Relaxed structures: Fd-3m TiW(111) [bcc (111)] on R-3m CdCl2(0001)

3 cells of TiW(111) on 4 of CdCl2(0001), with [11-2] along [1-210]; the film is strained by −1.1% and −1.1% in the plane and +1.3% along its normal. The learned potential PET-MAD placed the film on the substrate, for up to three pairs of terminations. DFT then relaxed up to 6 Å on each side of the interface, with the rest of the substrate held and the rest of the film rigid, and the same atoms of each slab alone.

The interface (16 Cd, 32 Cl, 24 Ti and 24 W atoms), relaxed in r2SCAN+rVV10:
96
Lattice="7.6803 0 0 -3.8401 6.6513 0 0 0 50.4" pbc="T T F"
Cl 1.917 1.107 7.39
Cl 5.757 1.107 7.39
Cl -0.003 4.432 7.39
Cl 3.837 4.432 7.39
Cd 1.918 3.325 8.833
Cd 5.758 3.325 8.833
Cd -0.002 6.651 8.833
Cd 3.838 6.651 8.833
Cl -0.003 2.217 10.269
Cl 3.838 2.217 10.269
Cl -1.923 5.542 10.269
Cl 1.918 5.542 10.269
Cl 0 0 13.231
Cl 3.84 0 13.231
Cl -1.92 3.326 13.231
Cl 1.92 3.326 13.231
Cd 0 2.217 14.67
Cd 3.84 2.217 14.67
Cd -1.92 5.543 14.67
Cd 1.92 5.543 14.67
Cl 1.92 1.109 16.11
Cl 5.76 1.109 16.11
Cl 0 4.434 16.11
Cl 3.84 4.434 16.11
Cl 0 2.217 19.023
Cl 3.84 2.217 19.023
Cl -1.92 5.543 19.023
Cl 1.92 5.543 19.023
Cd 1.92 1.109 20.462
Cd 5.76 1.109 20.462
Cd 0 4.434 20.462
Cd 3.84 4.434 20.462
Cl 0 0 21.902
Cl 3.84 0 21.902
Cl -1.92 3.326 21.902
Cl 1.92 3.326 21.902
Cl 0.042 4.561 24.628
Cl 5.534 0.902 24.754
Cl 3.605 4.205 24.776
Cd -3.718 6.64 24.856
Cd -1.868 3.264 25.478
Cl 2.221 0.801 25.627
Cd 0.316 5.494 27.035
Cl -0.034 2.564 27.285
Cl -2.276 4.617 27.829
Cl 2.882 3.201 28.018
Cl 2.789 6.564 28.028
Cd 2.066 0.564 28.475
Ti 0.874 3.276 29.469
Ti 3.749 4.914 29.597
Ti 0.861 6.571 29.63
Ti -1.029 4.839 30.144
Ti 7.051 0.726 30.313
Ti 3.242 2.498 30.372
W 1.82 0.459 31.334
W 5.667 2.693 31.435
W 1.829 4.887 31.422
W 0.543 2.659 32.223
W 4.424 4.904 32.248
W 4.379 0.496 32.263
Ti -0.706 4.906 33.114
Ti 6.965 0.46 33.151
Ti 3.095 2.7 33.173
Ti 1.827 0.463 34.119
Ti 5.677 2.688 34.114
Ti 1.828 4.904 34.128
W 4.393 0.466 35.016
W 0.552 2.683 35.016
W 4.393 4.901 35.016
W 6.953 0.466 35.942
W 3.113 2.683 35.942
W -0.728 4.901 35.942
Ti 1.833 0.466 36.869
Ti 5.673 2.683 36.869
Ti 1.832 4.901 36.869
Ti 4.392 0.467 37.796
Ti 0.552 2.684 37.796
Ti 4.392 4.901 37.796
W 6.952 0.465 38.712
W 3.112 2.682 38.712
W -0.728 4.899 38.712
W 1.832 0.465 39.626
W 5.673 2.682 39.626
W 1.832 4.899 39.626
Ti 4.393 0.466 40.534
Ti 0.553 2.683 40.534
Ti 4.393 4.9 40.534
Ti 6.954 0.465 41.612
Ti 3.114 2.682 41.612
Ti -0.727 4.899 41.612
W 1.834 0.464 42.316
W 5.675 2.681 42.316
W 1.834 4.898 42.316
W 4.392 0.465 43.037
W 0.551 2.682 43.037
W 4.392 4.899 43.037

The strained slab of Fd-3m TiW(111) [bcc (111)] alone (24 Ti and 24 W atoms), relaxed in r2SCAN+rVV10:
48
Lattice="7.6803 0 0 -3.8401 6.6513 0 0 0 26.88" pbc="T T F"
Ti 4.367 0.458 6.721
Ti 0.526 2.675 6.721
Ti 4.367 4.892 6.721
Ti 6.93 0.458 7.619
Ti 3.09 2.675 7.619
Ti -0.75 4.892 7.619
W 1.81 0.458 8.39
W 5.65 2.675 8.39
W 1.81 4.892 8.391
W 4.37 0.458 9.345
W 0.53 2.675 9.345
W 4.37 4.892 9.345
Ti 6.931 0.461 10.296
Ti 3.091 2.678 10.296
Ti -0.749 4.895 10.296
Ti 1.808 0.456 11.186
Ti 5.648 2.673 11.186
Ti 1.808 4.89 11.186
W 4.369 0.458 12.121
W 0.529 2.675 12.121
W 4.369 4.892 12.121
W 6.929 0.458 13.047
W 3.089 2.675 13.047
W -0.751 4.892 13.047
Ti 1.809 0.458 13.974
Ti 5.649 2.675 13.974
Ti 1.809 4.892 13.974
Ti 4.369 0.458 14.901
Ti 0.529 2.675 14.901
Ti 4.369 4.893 14.901
W 6.928 0.457 15.817
W 3.088 2.674 15.817
W -0.752 4.891 15.817
W 1.809 0.457 16.732
W 5.649 2.674 16.732
W 1.809 4.891 16.732
Ti 4.369 0.458 17.639
Ti 0.529 2.675 17.639
Ti 4.369 4.892 17.639
Ti 6.93 0.457 18.717
Ti 3.09 2.674 18.717
Ti -0.75 4.891 18.717
W 1.811 0.456 19.421
W 5.651 2.673 19.421
W 1.811 4.89 19.421
W 4.368 0.457 20.142
W 0.528 2.674 20.142
W 4.368 4.891 20.142

The interface (16 Cd, 32 Cl, 24 Ti and 24 W atoms), relaxed in r2SCAN+rVV10:
96
Lattice="7.6803 0 0 -3.8401 6.6513 0 0 0 50.4" pbc="T T F"
Cl 1.917 1.107 6.725
Cl 5.757 1.107 6.725
Cl -0.003 4.432 6.725
Cl 3.837 4.432 6.725
Cd 1.918 3.325 8.168
Cd 5.758 3.325 8.168
Cd -0.002 6.651 8.168
Cd 3.838 6.651 8.168
Cl -0.003 2.217 9.604
Cl 3.838 2.217 9.604
Cl -1.923 5.542 9.604
Cl 1.918 5.542 9.604
Cl 0 0 12.566
Cl 3.84 0 12.566
Cl -1.92 3.326 12.566
Cl 1.92 3.326 12.566
Cd 0 2.217 14.005
Cd 3.84 2.217 14.005
Cd -1.92 5.543 14.005
Cd 1.92 5.543 14.005
Cl 1.92 1.109 15.445
Cl 5.76 1.109 15.445
Cl 0 4.434 15.445
Cl 3.84 4.434 15.445
Cl 0 2.217 18.358
Cl 3.84 2.217 18.358
Cl -1.92 5.543 18.358
Cl 1.92 5.543 18.358
Cd 1.92 1.109 19.797
Cd 5.76 1.109 19.797
Cd 0 4.434 19.797
Cd 3.84 4.434 19.797
Cl 0 0 21.237
Cl 3.84 0 21.237
Cl -1.92 3.326 21.237
Cl 1.92 3.326 21.237
Cl 1.82 1.388 24.128
Cl 3.799 4.174 24.243
Cl 0.178 4.487 24.17
Cl 5.803 1.175 24.592
Cd -3.722 6.518 25.391
Cd 3.683 0.126 25.501
Cd 1.842 3.434 25.764
Cd -1.828 4.571 26.127
Cl 2.063 5.625 27.349
Cl 3.519 2.158 27.373
Cl -0.34 2.81 27.426
Cl -2.589 6.533 28.626
Ti 3.035 1.508 29.745
Ti 2.816 5.804 29.74
Ti -0.681 3.341 29.825
W -2.103 5.737 30.898
W 5.563 1.326 30.96
W 1.728 3.541 30.963
W 4.298 3.555 31.634
W 0.426 5.754 31.635
W 0.445 1.321 31.707
Ti 3.002 1.307 32.542
Ti 3.019 5.756 32.538
Ti -0.839 3.549 32.566
Ti 5.559 1.314 33.56
Ti 1.732 3.538 33.569
Ti -2.11 5.744 33.572
W 0.446 1.312 34.46
W 4.285 3.532 34.474
W 0.445 5.749 34.474
W 3.006 1.315 35.384
W -0.834 3.532 35.384
W 3.006 5.749 35.384
Ti 5.566 1.315 36.312
Ti 1.726 3.532 36.312
Ti -2.114 5.749 36.312
Ti 0.446 1.315 37.239
Ti 4.286 3.532 37.239
Ti 0.446 5.749 37.239
W 3.006 1.315 38.166
W -0.834 3.532 38.166
W 3.006 5.749 38.166
W 5.566 1.314 39.081
W 1.726 3.531 39.081
W -2.114 5.749 39.081
Ti 0.446 1.315 39.988
Ti 4.286 3.532 39.988
Ti 0.446 5.749 39.988
Ti 3.006 1.316 40.942
Ti -0.834 3.533 40.942
Ti 3.006 5.751 40.942
W 5.569 1.312 41.93
W 1.729 3.529 41.93
W -2.111 5.746 41.93
W 0.451 1.31 42.638
W 4.291 3.527 42.638
W 0.451 5.744 42.638
Ti 3.008 1.316 43.653
Ti -0.833 3.533 43.653
Ti 3.008 5.75 43.653

The strained slab of Fd-3m TiW(111) [bcc (111)] alone (24 Ti and 24 W atoms), relaxed in r2SCAN+rVV10:
48
Lattice="7.6803 0 0 -3.8401 6.6513 0 0 0 26.88" pbc="T T F"
Ti 3.001 1.353 6.563
Ti -0.839 3.57 6.563
Ti 3.001 5.787 6.563
W 5.559 1.349 7.582
W 1.719 3.567 7.582
W -2.121 5.784 7.582
W 0.438 1.348 8.276
W 4.279 3.565 8.276
W 0.438 5.782 8.276
Ti 2.998 1.349 9.251
Ti -0.842 3.566 9.251
Ti 2.998 5.783 9.251
Ti 5.556 1.345 10.203
Ti 1.716 3.562 10.203
Ti -2.124 5.779 10.203
W 0.435 1.343 11.128
W 4.275 3.56 11.128
W 0.435 5.777 11.128
W 2.995 1.345 12.048
W -0.845 3.562 12.048
W 2.995 5.779 12.048
Ti 5.555 1.345 12.975
Ti 1.715 3.562 12.975
Ti -2.125 5.779 12.975
Ti 0.435 1.345 13.902
Ti 4.275 3.563 13.902
Ti 0.435 5.78 13.902
W 2.995 1.345 14.829
W -0.845 3.562 14.829
W 2.995 5.779 14.829
W 5.555 1.345 15.745
W 1.715 3.562 15.745
W -2.125 5.779 15.745
Ti 0.435 1.346 16.652
Ti 4.275 3.563 16.652
Ti 0.435 5.78 16.652
Ti 2.996 1.347 17.606
Ti -0.844 3.564 17.606
Ti 2.996 5.781 17.606
W 5.558 1.343 18.594
W 1.718 3.56 18.594
W -2.122 5.777 18.594
W 0.44 1.34 19.301
W 4.28 3.557 19.301
W 0.44 5.774 19.301
Ti 2.997 1.346 20.317
Ti -0.843 3.563 20.317
Ti 2.997 5.78 20.317

The interface (16 Cd, 32 Cl, 24 Ti and 24 W atoms), relaxed in r2SCAN+rVV10:
96
Lattice="7.6803 0 0 -3.8401 6.6513 0 0 0 50.4" pbc="T T F"
Cl 1.917 1.107 7.059
Cl 5.757 1.107 7.059
Cl -0.003 4.432 7.059
Cl 3.837 4.432 7.059
Cd 1.918 3.325 8.502
Cd 5.758 3.325 8.502
Cd -0.002 6.651 8.502
Cd 3.838 6.651 8.502
Cl -0.003 2.217 9.937
Cl 3.838 2.217 9.937
Cl -1.923 5.542 9.937
Cl 1.918 5.542 9.937
Cl 0 0 12.899
Cl 3.84 0 12.899
Cl -1.92 3.326 12.899
Cl 1.92 3.326 12.899
Cd 0 2.217 14.339
Cd 3.84 2.217 14.339
Cd -1.92 5.543 14.339
Cd 1.92 5.543 14.339
Cl 1.92 1.109 15.778
Cl 5.76 1.109 15.778
Cl 0 4.434 15.778
Cl 3.84 4.434 15.778
Cl 0 2.217 18.691
Cl 3.84 2.217 18.691
Cl -1.92 5.543 18.691
Cl 1.92 5.543 18.691
Cd 1.92 1.109 20.131
Cd 5.76 1.109 20.131
Cd 0 4.434 20.131
Cd 3.84 4.434 20.131
Cl 0 0 21.57
Cl 3.84 0 21.57
Cl -1.92 3.326 21.57
Cl 1.92 3.326 21.57
Cl 5.78 1.13 24.443
Cl -0.014 4.427 24.442
Cl 3.865 4.413 24.444
Cl 1.931 1.107 24.473
Cd 3.887 0.028 25.849
Cd -1.91 3.325 25.899
Cd 1.885 3.339 25.853
Cd 3.859 6.602 25.853
Cl -0.062 2.095 27.418
Cl 3.785 2.339 27.418
Cl -1.768 5.539 27.418
Cl 1.927 5.54 27.351
W -0.593 1.149 29.916
W 3.248 3.276 29.916
W -0.67 5.534 29.916
W 1.944 5.54 30.639
W 1.943 1.104 30.689
W -1.898 3.321 30.689
Ti 4.51 1.091 31.39
Ti 0.674 3.337 31.39
Ti -3.193 5.541 31.391
Ti -0.617 1.106 32.47
Ti 3.225 3.319 32.471
Ti -0.62 5.538 32.471
W 1.942 5.537 33.346
W 1.942 1.103 33.362
W -1.898 3.32 33.363
W 4.506 1.101 34.249
W 0.665 3.326 34.249
W -3.182 5.539 34.25
Ti -0.617 1.105 35.198
Ti 3.223 3.322 35.198
Ti -0.617 5.539 35.198
Ti 1.943 1.105 36.125
Ti -1.897 3.322 36.125
Ti 1.943 5.539 36.125
W 4.503 1.105 37.052
W 0.663 3.322 37.052
W -3.177 5.539 37.052
W -0.617 1.105 37.977
W 3.223 3.322 37.977
W -0.617 5.539 37.977
Ti 1.943 1.105 38.883
Ti -1.897 3.322 38.883
Ti 1.943 5.54 38.883
Ti 4.501 1.105 39.809
Ti 0.661 3.322 39.809
Ti -3.179 5.539 39.809
W -0.618 1.105 40.755
W 3.222 3.322 40.755
W -0.618 5.539 40.755
W 1.945 1.104 41.722
W -1.896 3.321 41.722
W 1.945 5.539 41.722
Ti 4.503 1.102 42.489
Ti 0.663 3.319 42.489
Ti -3.177 5.536 42.489
Ti -0.624 1.102 43.362
Ti 3.216 3.32 43.362
Ti -0.624 5.537 43.362

The strained slab of Fd-3m TiW(111) [bcc (111)] alone (24 Ti and 24 W atoms), relaxed in r2SCAN+rVV10:
48
Lattice="7.6803 0 0 -3.8401 6.6513 0 0 0 26.88" pbc="T T F"
W -0.615 1.102 6.754
W 3.226 3.319 6.754
W -0.615 5.536 6.754
W 1.947 1.105 7.478
W -1.893 3.322 7.478
W 1.947 5.539 7.478
Ti 4.508 1.106 8.172
Ti 0.668 3.323 8.172
Ti -3.172 5.54 8.172
Ti -0.614 1.104 9.247
Ti 3.226 3.321 9.247
Ti -0.614 5.538 9.247
W 1.945 1.102 10.15
W -1.895 3.32 10.15
W 1.945 5.537 10.15
W 4.507 1.105 11.039
W 0.667 3.323 11.039
W -3.174 5.54 11.039
Ti -0.613 1.107 11.977
Ti 3.227 3.324 11.977
Ti -0.613 5.541 11.977
Ti 1.947 1.107 12.904
Ti -1.893 3.324 12.904
Ti 1.947 5.541 12.904
W 4.507 1.107 13.831
W 0.667 3.324 13.831
W -3.173 5.541 13.831
W -0.613 1.107 14.756
W 3.227 3.324 14.756
W -0.613 5.541 14.756
Ti 1.947 1.107 15.662
Ti -1.893 3.324 15.662
Ti 1.947 5.541 15.662
Ti 4.505 1.107 16.588
Ti 0.665 3.324 16.588
Ti -3.175 5.541 16.588
W -0.614 1.106 17.535
W 3.226 3.323 17.535
W -0.614 5.54 17.535
W 1.948 1.106 18.502
W -1.892 3.323 18.502
W 1.948 5.54 18.502
Ti 4.507 1.103 19.268
Ti 0.667 3.321 19.268
Ti -3.173 5.538 19.268
Ti -0.621 1.104 20.142
Ti 3.22 3.321 20.142
Ti -0.621 5.538 20.142
